Relaxed structures from a DFT study of B substituting for Si at the coincidence interface of C54 TiSi2(001) with Ta-terminated WC-type TaN(0001)

They can include metastable forms and reference structures, such as a clean host or a free molecule. Learned potentials proposed many of the starting structures, and made any amorphous part.

A periodic cell (BN57Si83Ta76Ti42), relaxed in r2SCAN with the first 59 atoms held:
259
Lattice="11.873 4.1324 0 2.3153 12.3972 0 0.4343 0.3208 24.1686" pbc="T T T"
Si 9.677 5.184 0.043
Si 1.862 6.778 0.019
Si 11.534 9.243 0.044
Si 6.886 9.517 0.03
Si 9.254 13.651 0
Si 4.654 2.365 0.056
Si 4.646 5.151 0.074
Si 6.914 6.719 0.055
Si 11.966 6.687 0.053
Ti 7.105 4.066 0.214
Ti 4.449 7.797 0.209
Si 2.211 9.549 0.192
Ti 6.93 12.13 0.25
Si 11.642 14.684 0.176
Ti 2.358 3.856 0.275
Ti 9.185 8.05 0.252
Ti 11.47 12.011 0.262
Ti 2.332 12.211 0.251
Si 2.337 1.17 0.476
Si 9.191 10.695 0.472
N 4.454 2.196 20.539
N 1.575 2.393 20.547
N 8.96 4.377 20.502
N 6.085 4.59 20.497
N 3.201 4.788 20.518
N 10.556 6.762 20.51
N 7.686 6.989 20.485
N 4.837 7.207 20.481
N 1.982 7.398 20.511
N 12.201 9.172 20.499
N 9.325 9.377 20.541
N 6.466 9.595 20.469
N 3.54 9.807 20.475
N 8.063 11.978 20.526
N 5.159 12.203 20.525
N 12.563 14.166 20.527
N 9.671 14.342 20.477
N 14.159 16.542 20.509
N 10.945 11.767 20.552
Ta 7.452 3.585 21.884
Ta 4.952 8.907 21.865
Ta 6.556 11.261 21.943
Ta 8.157 13.649 21.947
Ta 4.6 3.892 22.011
Ta 1.677 4.059 21.974
Ta 11.893 5.793 21.985
Ta 8.993 6.063 21.969
Ta 6.201 6.26 21.992
Ta 3.402 6.442 21.974
Ta 10.73 8.451 21.969
Ta 7.803 8.623 21.984
Ta 2.095 9.028 22.011
Ta 12.369 10.837 21.98
Ta 3.634 11.432 21.972
Ta 11.091 13.462 21.982
Ta 12.641 15.888 22.016
Ta 2.965 1.464 22.104
Ta 9.436 11.041 22.095
Si 5.025 10.939 24.163
Ti 3.336 5.929 2.215
Ti 8.161 5.935 2.203
Si 8.223 3.188 2.301
Si 5.725 4.528 2.279
Si 10.518 4.511 2.306
Si 0.951 4.556 2.29
Si 5.771 7.334 2.291
Si 10.542 7.307 2.276
Si 3.27 8.664 2.298
Ti 5.695 10.057 2.284
Si 12.835 11.476 2.326
Ti 8.103 14.203 2.309
Ti 1.004 1.826 2.396
Si 3.458 3.16 2.391
Si 8.027 8.707 2.353
Ti 10.488 10.033 2.397
Si 3.393 11.457 2.393
Si 8.076 11.474 2.422
Si 5.741 12.789 2.428
Si 10.404 12.801 2.39
Ti 12.84 14.191 2.367
Si 8.038 4.562 4.407
Ti 5.69 5.928 4.44
Ti 10.463 5.926 4.437
Si 3.344 7.301 4.435
Si 8.112 7.306 4.415
Si 5.618 8.657 4.427
Si 0.94 0.408 4.489
Ti 3.337 1.811 4.522
Si 0.993 3.224 4.509
Si 5.756 3.214 4.468
Si 3.277 4.562 4.45
Si 10.403 8.636 4.49
Ti 3.288 10.04 4.473
Ti 8.037 10.058 4.494
Ti 12.803 10.063 4.471
Si 5.684 11.422 4.481
Si 10.438 11.456 4.496
Si 8.005 12.839 4.504
Si 12.764 12.803 4.473
Ti 10.411 14.228 4.468
Si 12.823 15.584 4.47
Ti 6.855 7.995 6.534
Si 2.075 2.498 6.648
Si 6.856 2.507 6.612
Ti 4.495 3.877 6.61
Ti 9.263 3.893 6.551
Si 2.149 5.251 6.636
Si 6.916 5.255 6.599
Si 11.67 5.28 6.596
Si 4.434 6.592 6.591
Si 9.199 6.583 6.558
Ti 2.1 7.984 6.59
Ti 11.606 7.995 6.638
Si 4.507 9.373 6.587
Si 9.261 9.388 6.588
Si 11.571 10.748 6.604
Si 6.817 10.769 6.591
Ti 4.471 12.136 6.587
Ti 9.218 12.157 6.611
Si 6.881 13.54 6.636
Si 11.613 13.53 6.584
Si 13.935 14.872 6.598
Si 6.779 9.395 8.64
Si 11.508 14.89 8.631
Si 2.143 1.087 8.721
Si 4.384 2.483 8.738
Si 6.763 6.647 8.665
Ti 9.225 7.971 8.668
Si 2.075 9.398 8.732
Si 4.403 10.727 8.692
Si 9.121 10.721 8.692
Ti 11.541 12.146 8.721
Ti 13.874 16.285 8.721
Ti 6.868 3.877 8.821
Si 9.225 5.224 8.778
Si 4.508 5.274 8.77
Si 1.991 6.63 8.76
Si 11.543 6.604 8.798
Ti 4.413 7.996 8.765
Si 11.573 9.421 8.762
Ti 6.806 12.132 8.778
Si 9.237 13.564 8.756
Ti 2.053 3.883 8.857
Si 7.929 8.687 10.581
Si 3.204 11.435 10.7
Ti 1.04 1.748 10.822
Ti 3.153 5.768 10.847
Ti 7.904 6.057 10.79
Ti 5.644 10.046 10.829
Ti 10.225 9.966 10.829
Ti 12.605 14.312 10.816
Ti 7.931 14.367 10.811
Si 12.747 11.638 10.883
Si 10.24 12.582 10.913
Si 3.275 3.155 11.022
Si 5.681 4.632 10.978
Si 10.263 7.221 11.015
Si 5.575 7.422 11.032
Si 3.327 8.555 11.031
Si 5.585 12.628 11.018
Si 10.463 4.672 11.076
Si 12.485 8.817 11.057
Si 7.954 11.503 11.07
B 9.962 14.374 11.686
Ta 7.833 8.641 13.138
Ta 3.017 1.511 13.226
Ta 7.468 3.612 13.185
Ta 4.604 3.855 13.23
Ta 6.211 6.224 13.231
Ta 2.056 9.049 13.239
Ta 12.384 10.732 13.24
Ta 3.724 11.505 13.18
Ta 1.784 4.045 13.271
Ta 11.947 5.807 13.303
Ta 9.127 6.021 13.251
Ta 10.759 8.427 13.266
Ta 4.944 8.867 13.29
Ta 9.489 11.045 13.289
Ta 6.563 11.265 13.3
Ta 11.133 13.393 13.321
Ta 8.245 13.597 13.322
Ta 12.679 15.792 13.316
Ta 3.364 6.508 13.365
N 4.512 2.183 14.728
N 1.613 2.398 14.737
N 8.979 4.358 14.732
N 6.108 4.565 14.707
N 3.241 4.803 14.745
N 10.596 6.769 14.748
N 7.727 6.976 14.68
N 12.248 9.126 14.745
N 9.343 9.36 14.7
N 6.464 9.585 14.705
N 3.568 9.813 14.718
N 5.189 12.214 14.719
N 9.723 14.37 14.733
N 14.189 16.538 14.728
N 4.875 7.197 14.753
N 1.951 7.409 14.756
N 10.972 11.726 14.76
N 8.08 11.951 14.764
N 12.583 14.142 14.769
Ta 7.841 8.64 16.139
Ta 2.994 1.464 16.171
Ta 7.49 3.636 16.153
Ta 4.611 3.849 16.165
Ta 1.732 4.064 16.179
Ta 11.982 5.813 16.178
Ta 9.098 6.032 16.159
Ta 6.23 6.248 16.153
Ta 3.348 6.464 16.184
Ta 10.718 8.419 16.172
Ta 4.962 8.864 16.162
Ta 2.081 9.076 16.175
Ta 12.339 10.807 16.183
Ta 9.456 11.022 16.183
Ta 6.574 11.251 16.172
Ta 3.689 11.474 16.157
Ta 11.074 13.415 16.192
Ta 8.192 13.637 16.179
Ta 12.681 15.82 16.178
N 4.482 2.186 17.628
N 1.605 2.402 17.634
N 8.978 4.364 17.614
N 6.101 4.579 17.609
N 3.223 4.793 17.627
N 10.593 6.757 17.622
N 7.716 6.978 17.607
N 4.843 7.192 17.612
N 1.959 7.408 17.629
N 12.215 9.145 17.628
N 9.332 9.366 17.621
N 6.458 9.586 17.607
N 3.57 9.809 17.611
N 10.951 11.75 17.636
N 8.071 11.973 17.629
N 5.182 12.201 17.622
N 12.567 14.151 17.631
N 9.683 14.365 17.622
N 14.176 16.545 17.624
Ta 4.95 8.865 19.046
Ta 2.973 1.465 19.097
Ta 7.474 3.637 19.054
Ta 4.592 3.853 19.076
Ta 1.712 4.071 19.083
Ta 11.964 5.817 19.08
Ta 9.088 6.035 19.064
Ta 6.209 6.25 19.055
Ta 3.336 6.462 19.073
Ta 10.705 8.429 19.076
Ta 7.832 8.651 19.058
Ta 2.068 9.079 19.075
Ta 12.33 10.817 19.082
Ta 9.449 11.034 19.098
Ta 6.564 11.258 19.067
Ta 3.677 11.476 19.066
Ta 11.062 13.421 19.081
Ta 8.176 13.64 19.073
Ta 12.669 15.819 19.077

A periodic cell (BN57Si83Ta76Ti42), relaxed in r2SCAN with the first 59 atoms held:
259
Lattice="11.873 4.1324 0 2.3153 12.3972 0 0.4343 0.3208 24.1686" pbc="T T T"
Si 9.677 5.184 0.043
Si 1.862 6.778 0.019
Si 11.534 9.243 0.044
Si 6.886 9.517 0.03
Si 9.254 13.651 0
Si 4.654 2.365 0.056
Si 4.646 5.151 0.074
Si 6.914 6.719 0.055
Si 11.966 6.687 0.053
Ti 7.105 4.066 0.214
Ti 4.449 7.797 0.209
Si 2.211 9.549 0.192
Ti 6.93 12.13 0.25
Si 11.642 14.684 0.176
Ti 2.358 3.856 0.275
Ti 9.185 8.05 0.252
Ti 11.47 12.011 0.262
Ti 2.332 12.211 0.251
Si 2.337 1.17 0.476
Si 9.191 10.695 0.472
N 4.454 2.196 20.539
N 1.575 2.393 20.547
N 8.96 4.377 20.502
N 6.085 4.59 20.497
N 3.201 4.788 20.518
N 10.556 6.762 20.51
N 7.686 6.989 20.485
N 4.837 7.207 20.481
N 1.982 7.398 20.511
N 12.201 9.172 20.499
N 9.325 9.377 20.541
N 6.466 9.595 20.469
N 3.54 9.807 20.475
N 8.063 11.978 20.526
N 5.159 12.203 20.525
N 12.563 14.166 20.527
N 9.671 14.342 20.477
N 14.159 16.542 20.509
N 10.945 11.767 20.552
Ta 7.452 3.585 21.884
Ta 4.952 8.907 21.865
Ta 6.556 11.261 21.943
Ta 8.157 13.649 21.947
Ta 4.6 3.892 22.011
Ta 1.677 4.059 21.974
Ta 11.893 5.793 21.985
Ta 8.993 6.063 21.969
Ta 6.201 6.26 21.992
Ta 3.402 6.442 21.974
Ta 10.73 8.451 21.969
Ta 7.803 8.623 21.984
Ta 2.095 9.028 22.011
Ta 12.369 10.837 21.98
Ta 3.634 11.432 21.972
Ta 11.091 13.462 21.982
Ta 12.641 15.888 22.016
Ta 2.965 1.464 22.104
Ta 9.436 11.041 22.095
Si 5.025 10.939 24.163
Ti 3.36 5.923 2.222
Ti 8.18 5.933 2.218
Si 8.247 3.187 2.308
Si 5.748 4.52 2.293
Si 10.54 4.51 2.311
Si 0.972 4.556 2.297
Si 5.794 7.329 2.292
Si 10.564 7.308 2.27
Si 3.292 8.659 2.299
Ti 5.723 10.052 2.293
Si 12.856 11.476 2.325
Ti 8.128 14.195 2.32
Ti 1.025 1.827 2.398
Si 3.484 3.154 2.389
Si 8.056 8.703 2.378
Ti 10.51 10.034 2.397
Si 3.422 11.457 2.377
Si 8.1 11.469 2.431
Si 5.758 12.78 2.438
Si 10.431 12.796 2.412
Ti 12.864 14.193 2.373
Si 8.114 4.553 4.441
Ti 10.536 5.927 4.435
Si 3.419 7.294 4.435
Si 8.175 7.3 4.45
Si 5.707 8.638 4.444
Si 1.016 0.4 4.479
Ti 3.418 1.803 4.533
Si 1.071 3.219 4.508
Si 5.835 3.202 4.486
Si 3.357 4.551 4.464
Ti 5.766 5.918 4.451
Si 10.468 8.632 4.491
Ti 3.359 10.035 4.454
Ti 8.1 10.051 4.529
Ti 12.877 10.055 4.472
Si 5.79 11.408 4.51
Si 10.505 11.448 4.507
Si 8.072 12.819 4.527
Si 12.832 12.801 4.484
Ti 10.482 14.223 4.491
Si 12.88 15.588 4.48
Si 4.568 9.341 6.542
Ti 4.587 3.859 6.633
Ti 9.351 3.861 6.613
Si 2.241 5.234 6.636
Si 7.001 5.246 6.619
Si 11.758 5.279 6.574
Si 4.528 6.582 6.606
Si 9.29 6.557 6.573
Ti 2.186 7.959 6.591
Ti 6.934 8.015 6.606
Ti 11.696 7.99 6.636
Si 9.346 9.358 6.604
Si 2.162 10.732 6.572
Si 11.655 10.725 6.605
Ti 4.562 12.13 6.576
Ti 9.301 12.135 6.636
Si 11.706 13.507 6.593
Si 2.174 2.489 6.659
Si 6.933 2.485 6.654
Si 6.968 13.518 6.658
Si 6.93 10.647 6.757
B 6.691 9.512 8.648
Si 4.674 10.677 8.604
Si 2.318 1.073 8.714
Si 6.898 6.666 8.693
Ti 9.397 7.921 8.673
Si 2.255 9.388 8.67
Si 9.231 10.678 8.686
Ti 11.699 12.122 8.71
Ti 14.041 16.279 8.667
Si 4.593 2.467 8.803
Si 9.403 5.222 8.798
Si 4.637 5.272 8.774
Si 2.127 6.597 8.767
Si 11.709 6.587 8.779
Ti 4.587 8 8.762
Si 11.696 9.417 8.771
Ti 6.962 12.124 8.805
Si 9.401 13.509 8.793
Si 11.677 14.837 8.752
Ti 2.195 3.864 8.868
Ti 7.018 3.875 8.859
Si 7.831 8.777 10.309
Si 3.517 11.474 10.557
Ti 1.195 1.782 10.811
Ti 8.021 6.048 10.798
Ti 10.224 9.864 10.815
Ti 5.746 10.068 10.786
Ti 13.047 14.279 10.806
Ti 3.303 5.731 10.858
Si 12.968 11.632 10.895
Si 10.476 12.548 10.921
Ti 8.268 14.397 10.871
Si 3.475 3.086 11.003
Si 8.527 3.132 11.027
Si 10.842 4.582 11.027
Si 5.765 4.659 11.014
Si 10.431 7.117 11.038
Si 5.732 7.478 11.049
Si 5.801 12.697 11.036
Si 3.432 8.569 11.056
Si 12.554 8.87 11.064
Si 8.069 11.537 11.093
Ta 7.816 8.669 13.07
Ta 3.662 11.473 13.123
Ta 2.983 1.507 13.239
Ta 4.591 3.876 13.246
Ta 6.196 6.241 13.239
Ta 12.345 10.77 13.226
Ta 11.022 13.499 13.221
Ta 7.384 3.673 13.262
Ta 1.786 4.051 13.272
Ta 11.938 5.803 13.27
Ta 9.117 6.057 13.263
Ta 10.748 8.442 13.26
Ta 4.939 8.875 13.286
Ta 2.019 9.041 13.26
Ta 9.473 11.069 13.26
Ta 6.534 11.264 13.299
Ta 12.598 15.794 13.255
Ta 3.33 6.516 13.372
Ta 8.147 13.593 13.364
N 4.467 2.201 14.748
N 1.585 2.4 14.732
N 8.942 4.37 14.724
N 6.071 4.597 14.745
N 10.585 6.781 14.74
N 7.713 6.995 14.673
N 12.238 9.139 14.73
N 9.326 9.377 14.674
N 6.453 9.587 14.695
N 3.544 9.818 14.704
N 10.947 11.774 14.713
N 5.152 12.207 14.704
N 12.546 14.15 14.726
N 9.658 14.382 14.735
N 14.148 16.534 14.692
N 3.219 4.815 14.759
N 4.85 7.205 14.753
N 1.921 7.415 14.759
N 8.056 11.952 14.764
Ta 7.828 8.65 16.124
Ta 3.665 11.476 16.139
Ta 2.965 1.466 16.173
Ta 7.466 3.646 16.165
Ta 4.584 3.861 16.181
Ta 1.709 4.073 16.178
Ta 11.96 5.817 16.165
Ta 9.083 6.044 16.155
Ta 6.211 6.265 16.16
Ta 3.326 6.475 16.188
Ta 10.704 8.431 16.162
Ta 4.943 8.871 16.157
Ta 2.055 9.086 16.166
Ta 12.316 10.822 16.169
Ta 9.439 11.034 16.168
Ta 6.553 11.254 16.166
Ta 11.048 13.428 16.164
Ta 8.165 13.645 16.187
Ta 12.656 15.825 16.159
N 4.463 2.191 17.633
N 1.587 2.406 17.63
N 8.967 4.371 17.61
N 6.085 4.588 17.616
N 3.205 4.8 17.631
N 10.581 6.764 17.616
N 7.706 6.988 17.604
N 4.828 7.201 17.613
N 1.941 7.416 17.625
N 12.201 9.154 17.622
N 9.321 9.374 17.612
N 6.446 9.591 17.601
N 3.554 9.815 17.603
N 10.936 11.762 17.622
N 8.057 11.976 17.625
N 5.164 12.202 17.616
N 12.548 14.157 17.618
N 9.669 14.369 17.62
N 14.16 16.547 17.611
Ta 4.942 8.869 19.044
Ta 2.964 1.466 19.097
Ta 7.467 3.64 19.056
Ta 4.583 3.856 19.081
Ta 1.703 4.074 19.082
Ta 11.955 5.819 19.076
Ta 9.082 6.039 19.062
Ta 6.203 6.255 19.057
Ta 3.328 6.466 19.073
Ta 10.698 8.433 19.072
Ta 7.826 8.655 19.054
Ta 2.059 9.083 19.07
Ta 12.32 10.821 19.077
Ta 9.443 11.038 19.093
Ta 6.556 11.26 19.064
Ta 3.668 11.478 19.061
Ta 11.054 13.425 19.073
Ta 8.167 13.643 19.075
Ta 12.662 15.822 19.071

A periodic cell (BN57Si83Ta76Ti42), relaxed in r2SCAN with the first 59 atoms held:
259
Lattice="11.873 4.1324 0 2.3153 12.3972 0 0.4343 0.3208 24.1686" pbc="T T T"
Si 9.677 5.184 0.043
Si 1.862 6.778 0.019
Si 11.534 9.243 0.044
Si 6.886 9.517 0.03
Si 9.254 13.651 0
Si 4.654 2.365 0.056
Si 4.646 5.151 0.074
Si 6.914 6.719 0.055
Si 11.966 6.687 0.053
Ti 7.105 4.066 0.214
Ti 4.449 7.797 0.209
Si 2.211 9.549 0.192
Ti 6.93 12.13 0.25
Si 11.642 14.684 0.176
Ti 2.358 3.856 0.275
Ti 9.185 8.05 0.252
Ti 11.47 12.011 0.262
Ti 2.332 12.211 0.251
Si 2.337 1.17 0.476
Si 9.191 10.695 0.472
N 4.454 2.196 20.539
N 1.575 2.393 20.547
N 8.96 4.377 20.502
N 6.085 4.59 20.497
N 3.201 4.788 20.518
N 10.556 6.762 20.51
N 7.686 6.989 20.485
N 4.837 7.207 20.481
N 1.982 7.398 20.511
N 12.201 9.172 20.499
N 9.325 9.377 20.541
N 6.466 9.595 20.469
N 3.54 9.807 20.475
N 8.063 11.978 20.526
N 5.159 12.203 20.525
N 12.563 14.166 20.527
N 9.671 14.342 20.477
N 14.159 16.542 20.509
N 10.945 11.767 20.552
Ta 7.452 3.585 21.884
Ta 4.952 8.907 21.865
Ta 6.556 11.261 21.943
Ta 8.157 13.649 21.947
Ta 4.6 3.892 22.011
Ta 1.677 4.059 21.974
Ta 11.893 5.793 21.985
Ta 8.993 6.063 21.969
Ta 6.201 6.26 21.992
Ta 3.402 6.442 21.974
Ta 10.73 8.451 21.969
Ta 7.803 8.623 21.984
Ta 2.095 9.028 22.011
Ta 12.369 10.837 21.98
Ta 3.634 11.432 21.972
Ta 11.091 13.462 21.982
Ta 12.641 15.888 22.016
Ta 2.965 1.464 22.104
Ta 9.436 11.041 22.095
Si 5.025 10.939 24.163
Ti 3.363 5.921 2.22
Ti 8.183 5.93 2.216
Si 8.253 3.19 2.309
Si 5.75 4.523 2.294
Si 10.544 4.515 2.318
Si 0.974 4.556 2.297
Si 5.797 7.324 2.289
Si 10.57 7.304 2.275
Si 3.294 8.66 2.298
Ti 5.724 10.052 2.287
Si 12.86 11.476 2.325
Ti 8.135 14.199 2.317
Ti 1.029 1.829 2.396
Si 3.49 3.159 2.388
Si 8.055 8.698 2.371
Ti 10.511 10.032 2.398
Si 3.424 11.458 2.377
Si 8.101 11.471 2.427
Si 5.763 12.79 2.429
Si 10.437 12.796 2.412
Ti 12.868 14.195 2.374
Si 8.127 4.551 4.448
Si 3.429 7.292 4.431
Si 8.201 7.296 4.444
Si 5.714 8.644 4.431
Si 1.021 0.405 4.474
Ti 3.429 1.801 4.53
Si 1.075 3.221 4.506
Si 5.853 3.206 4.484
Si 3.371 4.553 4.46
Ti 5.785 5.92 4.457
Ti 10.538 5.932 4.458
Si 10.479 8.629 4.501
Ti 3.373 10.035 4.457
Ti 8.127 10.044 4.508
Ti 12.889 10.054 4.473
Si 5.784 11.411 4.483
Si 10.523 11.445 4.507
Si 8.092 12.823 4.516
Si 12.844 12.801 4.483
Ti 10.495 14.22 4.49
Si 12.886 15.588 4.484
Si 2.183 2.5 6.648
Ti 4.6 3.853 6.627
Ti 9.367 3.87 6.622
Si 2.254 5.227 6.633
Si 7.021 5.24 6.633
Si 11.77 5.277 6.571
Si 4.531 6.575 6.598
Si 9.3 6.59 6.644
Ti 2.197 7.954 6.585
Ti 6.946 7.972 6.563
Ti 11.71 7.999 6.645
Si 4.6 9.34 6.557
Si 9.351 9.338 6.632
Si 2.17 10.723 6.566
Si 6.921 10.729 6.621
Si 11.666 10.714 6.608
Ti 4.57 12.131 6.566
Ti 9.313 12.123 6.633
Si 6.987 13.526 6.647
Si 11.712 13.5 6.593
Si 6.948 2.476 6.652
Si 4.627 10.7 8.624
Si 2.339 1.088 8.697
Si 6.893 6.629 8.73
Si 2.266 9.381 8.661
Si 6.968 9.371 8.669
Si 9.25 10.696 8.701
Ti 11.729 12.116 8.714
Si 11.712 14.831 8.747
Ti 14.074 16.264 8.66
Si 4.597 2.462 8.803
Si 9.429 5.2 8.832
Si 4.652 5.25 8.758
Si 2.136 6.583 8.76
Si 11.718 6.593 8.753
Ti 4.576 7.983 8.757
Si 11.678 9.41 8.788
Ti 6.97 12.129 8.791
Si 9.421 13.502 8.79
Ti 2.201 3.865 8.868
Ti 7.035 3.853 8.861
Ti 9.301 7.947 8.865
Si 3.522 11.462 10.57
Ti 1.216 1.748 10.8
Ti 3.36 5.753 10.848
Ti 8.061 5.989 10.818
Ti 10.171 9.858 10.838
Ti 5.802 10.075 10.797
Ti 13.056 14.247 10.808
Si 13.069 11.632 10.911
Si 10.524 12.547 10.916
Ti 8.292 14.415 10.865
Si 3.479 3.091 11
Si 10.864 4.48 11.013
Si 5.763 4.658 11.01
Si 10.733 6.944 10.993
Si 5.71 7.421 10.97
Si 5.771 12.685 11.039
Si 10.821 15.412 11.035
Si 3.463 8.595 11.064
Si 12.61 8.986 11.061
Si 8.081 11.701 11.115
B 9.097 7.901 11.434
Ta 3.678 11.466 13.12
Ta 2.98 1.506 13.244
Ta 4.583 3.874 13.245
Ta 6.171 6.236 13.225
Ta 10.734 8.431 13.236
Ta 7.83 8.638 13.165
Ta 12.319 10.784 13.229
Ta 11.02 13.51 13.227
Ta 7.38 3.687 13.255
Ta 1.772 4.049 13.267
Ta 11.948 5.794 13.27
Ta 9.122 6.075 13.259
Ta 4.963 8.863 13.275
Ta 2.019 9.042 13.264
Ta 9.467 11.1 13.264
Ta 6.547 11.248 13.299
Ta 12.59 15.801 13.261
Ta 3.308 6.518 13.368
Ta 8.139 13.597 13.358
N 1.581 2.398 14.732
N 8.938 4.379 14.72
N 6.065 4.603 14.74
N 10.586 6.784 14.731
N 7.71 6.995 14.683
N 4.839 7.202 14.75
N 12.23 9.143 14.723
N 9.322 9.375 14.68
N 6.439 9.595 14.719
N 3.548 9.813 14.698
N 10.938 11.779 14.721
N 5.154 12.204 14.703
N 12.543 14.153 14.727
N 9.653 14.389 14.733
N 14.151 16.532 14.694
N 4.464 2.202 14.751
N 3.207 4.814 14.751
N 1.909 7.418 14.76
N 8.056 11.958 14.771
Ta 7.824 8.652 16.139
Ta 3.664 11.475 16.138
Ta 2.963 1.467 16.174
Ta 7.463 3.649 16.162
Ta 4.579 3.862 16.179
Ta 1.705 4.074 16.175
Ta 11.958 5.817 16.165
Ta 9.079 6.044 16.155
Ta 6.205 6.264 16.16
Ta 3.32 6.475 16.185
Ta 10.702 8.433 16.157
Ta 4.937 8.87 16.157
Ta 2.052 9.086 16.167
Ta 12.311 10.824 16.17
Ta 9.436 11.036 16.174
Ta 6.549 11.257 16.171
Ta 11.045 13.433 16.167
Ta 8.163 13.649 16.189
Ta 12.656 15.827 16.16
N 4.46 2.193 17.633
N 1.585 2.407 17.629
N 8.965 4.373 17.61
N 6.082 4.589 17.615
N 3.202 4.801 17.629
N 10.58 6.765 17.613
N 7.704 6.986 17.606
N 4.824 7.2 17.612
N 1.939 7.416 17.625
N 12.197 9.154 17.621
N 9.321 9.375 17.614
N 6.443 9.592 17.605
N 3.552 9.814 17.603
N 10.934 11.764 17.625
N 8.056 11.978 17.627
N 5.162 12.203 17.618
N 12.547 14.159 17.618
N 9.667 14.372 17.62
N 14.159 16.548 17.611
Ta 4.941 8.869 19.044
Ta 2.962 1.467 19.097
Ta 7.466 3.641 19.055
Ta 4.582 3.857 19.08
Ta 1.702 4.075 19.081
Ta 11.954 5.819 19.076
Ta 9.081 6.039 19.063
Ta 6.201 6.255 19.058
Ta 3.326 6.466 19.073
Ta 10.698 8.433 19.072
Ta 7.825 8.655 19.057
Ta 2.058 9.084 19.071
Ta 12.319 10.822 19.078
Ta 9.442 11.039 19.095
Ta 6.554 11.261 19.066
Ta 3.667 11.478 19.061
Ta 11.053 13.426 19.074
Ta 8.166 13.644 19.076
Ta 12.661 15.822 19.071
